Relaxed structures: Cmcm TiSi2(010) on Fm-3m Ir(100)

5 cells of TiSi2(010) on 9 of Ir(100), with [10-2] along [011]; the film is strained by +3.2% and +2.0% in the plane and −1.1% along its normal. The learned potential PET-MAD placed the film on the substrate, for up to three pairs of terminations. DFT then relaxed up to 6 Å on each side of the interface, with the rest of the substrate held and the rest of the film rigid, and the same atoms of each slab alone.

The interface (63 Ir, 40 Si and 20 Ti atoms), relaxed in r2SCAN+rVV10:
123
Lattice="8.1302 0 0 0 8.1302 0 0 0 38.4" pbc="T T F"
Ir 0.005 2.704 6.906
Ir 2.715 2.704 6.906
Ir 5.425 2.704 6.906
Ir 0.005 5.414 6.906
Ir 2.715 5.414 6.906
Ir 5.425 5.414 6.906
Ir 0.005 8.124 6.906
Ir 2.715 8.124 6.906
Ir 5.425 8.124 6.906
Ir 1.358 1.351 8.73
Ir 4.068 1.351 8.73
Ir 6.778 1.351 8.73
Ir 1.358 4.062 8.73
Ir 4.068 4.062 8.73
Ir 6.778 4.062 8.73
Ir 1.358 6.772 8.73
Ir 4.068 6.772 8.73
Ir 6.778 6.772 8.73
Ir 0.001 2.709 10.658
Ir 2.711 2.709 10.658
Ir 5.421 2.709 10.658
Ir 0.001 5.419 10.658
Ir 2.711 5.419 10.658
Ir 5.421 5.419 10.658
Ir 0.001 8.129 10.658
Ir 2.711 8.129 10.658
Ir 5.421 8.129 10.658
Ir 1.355 1.355 12.59
Ir 4.065 1.355 12.59
Ir 6.775 1.355 12.59
Ir 1.355 4.065 12.59
Ir 4.065 4.065 12.59
Ir 6.775 4.065 12.59
Ir 1.355 6.775 12.59
Ir 4.065 6.775 12.59
Ir 6.775 6.775 12.59
Ir 2.703 0.001 14.52
Ir 8.125 0.015 14.51
Ir 2.707 2.717 14.514
Ir 5.422 2.726 14.523
Ir 8.128 2.723 14.52
Ir 0.008 5.424 14.525
Ir 2.697 5.427 14.528
Ir 5.424 5.42 14.524
Ir 5.41 8.12 14.519
Ir 1.353 1.374 16.435
Ir 4.051 1.385 16.407
Ir 6.77 1.353 16.406
Ir 4.032 4.067 16.431
Ir 6.784 4.103 16.43
Ir 1.327 6.792 16.432
Ir 4.068 6.752 16.412
Ir 6.8 6.791 16.424
Ir 1.37 4.057 16.453
Ir 2.715 8.127 18.22
Ir 5.443 0.042 18.307
Ir 5.4 2.722 18.282
Ir 8.111 2.713 18.276
Ir 0.037 5.428 18.441
Ir 2.692 5.445 18.387
Ir 5.425 5.456 18.384
Ir 0.001 0.047 18.478
Ir 2.705 2.647 18.632
Si 4.191 7.014 19.935
Si 6.541 4.008 19.97
Ti 6.89 6.64 20.335
Ti 3.863 4.513 20.373
Ti 1.954 0.045 20.506
Ti 5.291 1.505 20.454
Ti 0.731 3.184 20.515
Si 1.309 5.653 20.629
Si 7.763 0.858 20.857
Si 2.977 2.293 21.045
Si 7.674 4.802 22.187
Si 3.08 6.472 22.153
Si 4.708 3.208 22.394
Si 6.125 8.059 22.378
Si 1.284 1.563 22.557
Ti 2.14 4.056 22.997
Ti 0.486 7.232 22.978
Ti 3.752 0.755 23.083
Ti 7.025 2.376 23.086
Ti 5.382 5.643 23.067
Si 7.818 0.772 25.009
Si 5.383 1.578 25.007
Si 2.946 2.39 25.008
Si 0.505 3.225 25.002
Si 6.196 4.022 25.011
Si 3.749 4.834 24.983
Si 1.318 5.649 24.978
Si 7.015 6.457 24.981
Si 4.576 7.261 25.008
Si 2.128 8.067 24.996
Ti 1.318 1.58 26.98
Ti 4.57 3.206 26.98
Ti 7.822 4.832 26.98
Ti 2.944 6.458 26.98
Ti 6.196 8.084 26.98
Si 3.757 0.766 27.564
Si 7.01 2.392 27.564
Si 2.131 4.018 27.564
Si 5.383 5.644 27.564
Si 0.505 7.27 27.564
Si 5.383 1.577 29.179
Si 0.504 3.203 29.179
Si 3.756 4.829 29.179
Si 7.009 6.455 29.179
Si 2.131 8.081 29.179
Ti 7.822 0.762 29.635
Ti 2.944 2.389 29.635
Ti 6.196 4.015 29.635
Ti 1.318 5.641 29.635
Ti 4.57 7.267 29.635
Si 3.75 0.768 31.647
Si 1.317 1.577 31.628
Si 7.002 2.394 31.647
Si 4.569 3.203 31.628
Si 2.124 4.02 31.647
Si 7.821 4.829 31.628
Si 5.376 5.646 31.647
Si 2.943 6.455 31.628
Si 0.498 7.272 31.647
Si 6.195 8.081 31.628

The strained slab of Cmcm TiSi2(010) alone (40 Si and 20 Ti atoms), relaxed in r2SCAN+rVV10:
60
Lattice="8.1302 0 0 0 8.1302 0 0 0 25.6" pbc="T T F"
Ti 2.105 0.07 7.25
Ti 5.357 1.696 7.25
Ti 0.479 3.322 7.25
Ti 3.731 4.949 7.25
Ti 6.983 6.574 7.25
Si 7.796 0.883 7.372
Si 2.918 2.51 7.372
Si 6.17 4.136 7.372
Si 1.292 5.761 7.372
Si 4.544 7.388 7.372
Si 6.171 0.07 9.11
Si 1.293 1.696 9.11
Si 4.545 3.322 9.11
Si 7.797 4.948 9.11
Si 2.919 6.574 9.11
Ti 3.732 0.883 9.729
Ti 6.984 2.509 9.729
Ti 2.106 4.135 9.729
Ti 5.357 5.761 9.729
Ti 0.479 7.387 9.729
Si 2.105 0.07 11.686
Si 7.797 0.883 11.701
Si 5.357 1.696 11.686
Si 2.919 2.509 11.701
Si 0.479 3.322 11.686
Si 6.171 4.135 11.701
Si 3.731 4.948 11.686
Si 1.293 5.761 11.701
Si 6.984 6.574 11.686
Si 4.545 7.387 11.701
Ti 6.17 0.07 13.66
Ti 1.292 1.696 13.66
Ti 4.544 3.322 13.66
Ti 7.796 4.948 13.66
Ti 2.918 6.574 13.66
Si 3.731 0.883 14.244
Si 6.983 2.509 14.244
Si 2.105 4.135 14.244
Si 5.357 5.761 14.244
Si 0.479 7.387 14.244
Si 2.104 0.067 15.859
Si 5.356 1.693 15.859
Si 0.478 3.319 15.859
Si 3.73 4.945 15.859
Si 6.982 6.571 15.859
Ti 7.796 0.879 16.314
Ti 2.918 2.505 16.314
Ti 6.17 4.131 16.314
Ti 1.292 5.757 16.314
Ti 4.544 7.383 16.314
Si 6.169 0.067 18.307
Si 3.724 0.885 18.326
Si 1.29 1.693 18.307
Si 6.976 2.511 18.326
Si 4.543 3.319 18.307
Si 2.098 4.137 18.326
Si 7.795 4.945 18.307
Si 5.35 5.763 18.326
Si 2.917 6.571 18.307
Si 0.472 7.389 18.326

The interface (63 Ir, 40 Si and 20 Ti atoms), relaxed in r2SCAN+rVV10:
123
Lattice="8.1302 0 0 0 8.1302 0 0 0 38.4" pbc="T T F"
Ir 0.005 2.704 6.956
Ir 2.715 2.704 6.956
Ir 5.425 2.704 6.956
Ir 0.005 5.414 6.956
Ir 2.715 5.414 6.956
Ir 5.425 5.414 6.956
Ir 0.005 8.124 6.956
Ir 2.715 8.124 6.956
Ir 5.425 8.124 6.956
Ir 1.358 1.351 8.781
Ir 4.068 1.351 8.781
Ir 6.778 1.351 8.781
Ir 1.358 4.062 8.781
Ir 4.068 4.062 8.781
Ir 6.778 4.062 8.781
Ir 1.358 6.772 8.781
Ir 4.068 6.772 8.781
Ir 6.778 6.772 8.781
Ir 0.001 2.709 10.709
Ir 2.711 2.709 10.709
Ir 5.421 2.709 10.709
Ir 0.001 5.419 10.709
Ir 2.711 5.419 10.709
Ir 5.421 5.419 10.709
Ir 0.001 8.129 10.709
Ir 2.711 8.129 10.709
Ir 5.421 8.129 10.709
Ir 1.355 1.355 12.64
Ir 4.065 1.355 12.64
Ir 6.775 1.355 12.64
Ir 1.355 4.065 12.64
Ir 4.065 4.065 12.64
Ir 6.775 4.065 12.64
Ir 1.355 6.775 12.64
Ir 4.065 6.775 12.64
Ir 6.775 6.775 12.64
Ir 0.005 0.006 14.572
Ir 2.716 0.003 14.565
Ir 5.433 0.003 14.573
Ir 2.711 2.695 14.564
Ir 5.424 2.703 14.572
Ir 8.123 2.715 14.575
Ir 2.716 5.425 14.561
Ir 5.419 5.419 14.57
Ir 8.127 5.429 14.566
Ir 1.363 4.074 16.447
Ir 1.344 1.336 16.474
Ir 4.077 1.357 16.479
Ir 6.782 1.357 16.489
Ir 4.076 4.06 16.456
Ir 6.764 4.05 16.468
Ir 1.362 6.794 16.47
Ir 4.059 6.805 16.473
Ir 6.785 6.772 16.473
Ir 2.699 2.745 18.284
Ir 2.726 5.434 18.329
Ir 5.414 0.004 18.375
Ir 0.026 5.381 18.355
Ir 5.41 5.412 18.383
Ir 0.005 2.679 18.451
Ir 8.08 8.074 18.516
Ir 2.705 0.093 18.584
Ir 5.377 2.712 18.766
Si 7.012 4.03 20.047
Si 6.77 1.257 20.096
Si 3.87 1.64 20.248
Si 1.524 2.734 20.397
Si 4.605 4.333 20.406
Si 5.61 6.792 20.385
Si 1.054 0.296 20.53
Si 8.056 6.259 20.517
Si 2.195 5.088 20.56
Si 3.245 7.294 20.606
Ti 6.438 5.165 22.337
Ti 4.754 0.201 22.41
Ti 8.087 1.832 22.362
Ti 3.119 3.476 22.381
Ti 1.531 6.733 22.458
Si 5.609 2.674 22.839
Si 0.701 4.292 22.948
Si 2.358 1.036 22.995
Si 3.984 5.901 23.012
Si 7.214 7.585 22.976
Si 3.999 1.879 24.505
Si 7.205 3.473 24.491
Si 0.715 0.241 24.561
Si 2.335 5.099 24.568
Si 5.604 6.742 24.565
Ti 6.41 1.048 25.085
Ti 1.532 2.674 25.085
Ti 4.784 4.3 25.085
Ti 8.036 5.926 25.085
Ti 3.158 7.552 25.085
Si 4.782 0.237 27.053
Si 2.341 1.049 27.065
Si 8.034 1.863 27.053
Si 5.593 2.675 27.065
Si 3.156 3.489 27.053
Si 0.715 4.301 27.065
Si 6.408 5.115 27.053
Si 3.967 5.927 27.065
Si 1.53 6.741 27.053
Si 7.219 7.553 27.065
Ti 0.717 0.234 29.014
Ti 3.969 1.86 29.014
Ti 7.221 3.486 29.014
Ti 2.343 5.112 29.014
Ti 5.596 6.738 29.014
Si 6.411 1.05 29.616
Si 1.533 2.676 29.616
Si 4.785 4.302 29.616
Si 8.037 5.928 29.616
Si 3.159 7.554 29.616
Si 4.787 0.235 31.33
Si 8.039 1.861 31.33
Si 3.161 3.487 31.33
Si 6.413 5.114 31.33
Si 1.535 6.74 31.33
Ti 2.348 1.049 31.484
Ti 5.6 2.675 31.484
Ti 0.722 4.301 31.484
Ti 3.974 5.927 31.484
Ti 7.226 7.553 31.484

The strained slab of Cmcm TiSi2(010) alone (40 Si and 20 Ti atoms), relaxed in r2SCAN+rVV10:
60
Lattice="8.1302 0 0 0 8.1302 0 0 0 25.6" pbc="T T F"
Si 0.733 0.271 7.245
Si 3.986 1.897 7.244
Si 7.237 3.522 7.244
Si 2.359 5.149 7.242
Si 5.612 6.775 7.244
Si 6.424 1.085 7.269
Si 1.545 2.71 7.269
Si 4.798 4.336 7.269
Si 8.05 5.961 7.269
Si 3.172 7.588 7.269
Ti 4.798 0.271 9.301
Ti 8.05 1.897 9.301
Ti 3.172 3.523 9.3
Ti 6.424 5.149 9.301
Ti 1.546 6.775 9.301
Si 2.359 1.084 9.742
Si 5.611 2.71 9.741
Si 0.734 4.336 9.741
Si 3.985 5.962 9.74
Si 7.237 7.588 9.741
Si 0.734 0.27 11.365
Si 3.986 1.896 11.365
Si 7.238 3.522 11.364
Si 2.36 5.148 11.364
Si 5.612 6.774 11.365
Ti 6.425 1.084 11.934
Ti 1.547 2.71 11.934
Ti 4.799 4.336 11.934
Ti 8.051 5.962 11.934
Ti 3.173 7.588 11.934
Si 4.797 0.273 13.902
Si 2.356 1.085 13.914
Si 8.049 1.899 13.902
Si 5.608 2.711 13.914
Si 3.171 3.525 13.902
Si 0.73 4.337 13.914
Si 6.423 5.151 13.902
Si 3.982 5.963 13.914
Si 1.545 6.777 13.902
Si 7.234 7.589 13.914
Ti 0.732 0.27 15.862
Ti 3.984 1.896 15.862
Ti 7.236 3.522 15.862
Ti 2.358 5.148 15.862
Ti 5.61 6.774 15.862
Si 6.426 1.086 16.465
Si 1.548 2.712 16.465
Si 4.8 4.338 16.465
Si 8.052 5.964 16.465
Si 3.174 7.59 16.465
Si 4.802 0.271 18.178
Si 8.054 1.897 18.178
Si 3.176 3.523 18.178
Si 6.428 5.149 18.178
Si 1.55 6.775 18.178
Ti 2.363 1.085 18.333
Ti 5.615 2.711 18.333
Ti 0.737 4.337 18.333
Ti 3.989 5.963 18.333
Ti 7.241 7.589 18.333

The interface (63 Ir, 40 Si and 20 Ti atoms), relaxed in r2SCAN+rVV10:
123
Lattice="8.1302 0 0 0 8.1302 0 0 0 38.4" pbc="T T F"
Ir 0.005 2.704 6.772
Ir 2.715 2.704 6.772
Ir 5.425 2.704 6.772
Ir 0.005 5.414 6.772
Ir 2.715 5.414 6.772
Ir 5.425 5.414 6.772
Ir 0.005 8.124 6.772
Ir 2.715 8.124 6.772
Ir 5.425 8.124 6.772
Ir 1.358 1.351 8.597
Ir 4.068 1.351 8.597
Ir 6.778 1.351 8.597
Ir 1.358 4.062 8.597
Ir 4.068 4.062 8.597
Ir 6.778 4.062 8.597
Ir 1.358 6.772 8.597
Ir 4.068 6.772 8.597
Ir 6.778 6.772 8.597
Ir 0.001 2.709 10.524
Ir 2.711 2.709 10.524
Ir 5.421 2.709 10.524
Ir 0.001 5.419 10.524
Ir 2.711 5.419 10.524
Ir 5.421 5.419 10.524
Ir 0.001 8.129 10.524
Ir 2.711 8.129 10.524
Ir 5.421 8.129 10.524
Ir 1.355 1.355 12.456
Ir 4.065 1.355 12.456
Ir 6.775 1.355 12.456
Ir 1.355 4.065 12.456
Ir 4.065 4.065 12.456
Ir 6.775 4.065 12.456
Ir 1.355 6.775 12.456
Ir 4.065 6.775 12.456
Ir 6.775 6.775 12.456
Ir 2.721 0.002 14.381
Ir 2.701 2.722 14.381
Ir 5.403 2.709 14.389
Ir 8.113 2.702 14.382
Ir 2.707 5.433 14.389
Ir 5.418 5.418 14.398
Ir 8.126 5.403 14.389
Ir 0.003 8.115 14.382
Ir 5.433 8.126 14.389
Ir 1.351 1.348 16.268
Ir 6.78 1.345 16.281
Ir 4.05 1.36 16.28
Ir 1.345 4.047 16.282
Ir 4.062 4.091 16.308
Ir 6.742 4.066 16.307
Ir 6.768 6.743 16.311
Ir 1.355 6.78 16.282
Ir 4.09 6.769 16.309
Ir 5.413 0.009 18.186
Ir 8.081 0.052 18.241
Ir 2.752 2.633 18.24
Ir 0.06 2.744 18.241
Ir 5.409 2.708 18.174
Ir 2.696 5.417 18.182
Ir 8.127 5.409 18.187
Ir 2.638 8.078 18.232
Ir 5.405 5.422 18.591
Si 6.794 1.779 19.844
Si 1.764 4.005 19.84
Si 3.989 0.831 19.907
Si 0.826 6.801 19.909
Ti 1.324 1.327 20.428
Ti 4.376 3.191 20.5
Ti 7.543 4.357 20.491
Ti 3.192 6.425 20.499
Ti 6.384 7.572 20.506
Si 5.368 5.387 20.864
Si 5.376 1.318 22.313
Si 1.306 5.381 22.26
Si 7.85 0.469 22.44
Si 2.898 2.171 22.442
Si 0.454 2.906 22.445
Si 3.666 4.627 22.549
Si 2.163 7.864 22.453
Si 6.133 3.689 22.55
Si 7.074 6.133 22.55
Si 4.611 7.074 22.559
Ti 3.753 0.537 24.435
Ti 6.991 2.1 24.434
Ti 2.086 3.759 24.429
Ti 0.524 7.005 24.427
Ti 5.37 5.381 24.481
Si 1.305 1.318 24.996
Si 4.557 2.944 24.996
Si 7.809 4.57 24.996
Si 2.931 6.196 24.996
Si 6.183 7.822 24.996
Si 7.81 0.502 26.557
Si 2.932 2.128 26.557
Si 6.184 3.754 26.557
Si 1.306 5.38 26.557
Si 4.558 7.006 26.557
Ti 5.372 1.313 27.108
Ti 0.494 2.939 27.108
Ti 3.746 4.565 27.108
Ti 6.998 6.191 27.108
Ti 2.12 7.817 27.108
Si 3.747 0.507 29.101
Si 1.306 1.318 29.118
Si 6.999 2.133 29.101
Si 4.558 2.944 29.118
Si 2.121 3.759 29.101
Si 7.81 4.57 29.118
Si 5.373 5.385 29.101
Si 2.932 6.196 29.118
Si 0.495 7.011 29.101
Si 6.184 7.822 29.118
Ti 7.808 0.5 31.069
Ti 2.929 2.126 31.069
Ti 6.181 3.752 31.069
Ti 1.303 5.378 31.069
Ti 4.556 7.004 31.069
Si 5.369 1.31 31.586
Si 0.49 2.936 31.586
Si 3.742 4.562 31.586
Si 6.995 6.188 31.586
Si 2.116 7.814 31.586

The strained slab of Cmcm TiSi2(010) alone (40 Si and 20 Ti atoms), relaxed in r2SCAN+rVV10:
60
Lattice="8.1302 0 0 0 8.1302 0 0 0 25.6" pbc="T T F"
Si 3.598 0.403 7.09
Si 6.85 2.028 7.09
Si 1.972 3.655 7.09
Si 5.224 5.281 7.09
Si 0.346 6.907 7.09
Ti 1.159 1.216 7.52
Ti 4.411 2.842 7.52
Ti 7.663 4.468 7.52
Ti 2.785 6.094 7.52
Ti 6.037 7.72 7.52
Si 7.662 0.403 9.47
Si 5.223 1.216 9.475
Si 2.784 2.029 9.47
Si 0.345 2.842 9.476
Si 6.037 3.655 9.47
Si 3.597 4.468 9.476
Si 1.158 5.281 9.47
Si 6.849 6.094 9.476
Si 4.41 6.907 9.47
Si 1.971 7.72 9.476
Ti 3.597 0.403 11.455
Ti 6.849 2.029 11.455
Ti 1.971 3.655 11.455
Ti 5.223 5.281 11.455
Ti 0.345 6.907 11.455
Si 1.158 1.217 12.02
Si 4.41 2.843 12.02
Si 7.662 4.469 12.02
Si 2.784 6.095 12.02
Si 6.036 7.721 12.02
Si 7.663 0.401 13.58
Si 2.785 2.027 13.58
Si 6.037 3.653 13.58
Si 1.159 5.279 13.58
Si 4.411 6.905 13.58
Ti 5.225 1.212 14.132
Ti 0.347 2.838 14.132
Ti 3.599 4.464 14.132
Ti 6.851 6.09 14.132
Ti 1.973 7.716 14.132
Si 3.6 0.406 16.125
Si 1.159 1.217 16.142
Si 6.852 2.032 16.125
Si 4.411 2.843 16.142
Si 1.974 3.658 16.125
Si 7.663 4.469 16.142
Si 5.226 5.284 16.125
Si 2.785 6.095 16.142
Si 0.347 6.91 16.125
Si 6.037 7.721 16.142
Ti 7.66 0.399 18.092
Ti 2.782 2.025 18.092
Ti 6.034 3.651 18.092
Ti 1.156 5.277 18.092
Ti 4.408 6.903 18.092
Si 5.221 1.209 18.609
Si 0.343 2.835 18.609
Si 3.595 4.461 18.609
Si 6.847 6.087 18.609
Si 1.969 7.713 18.609
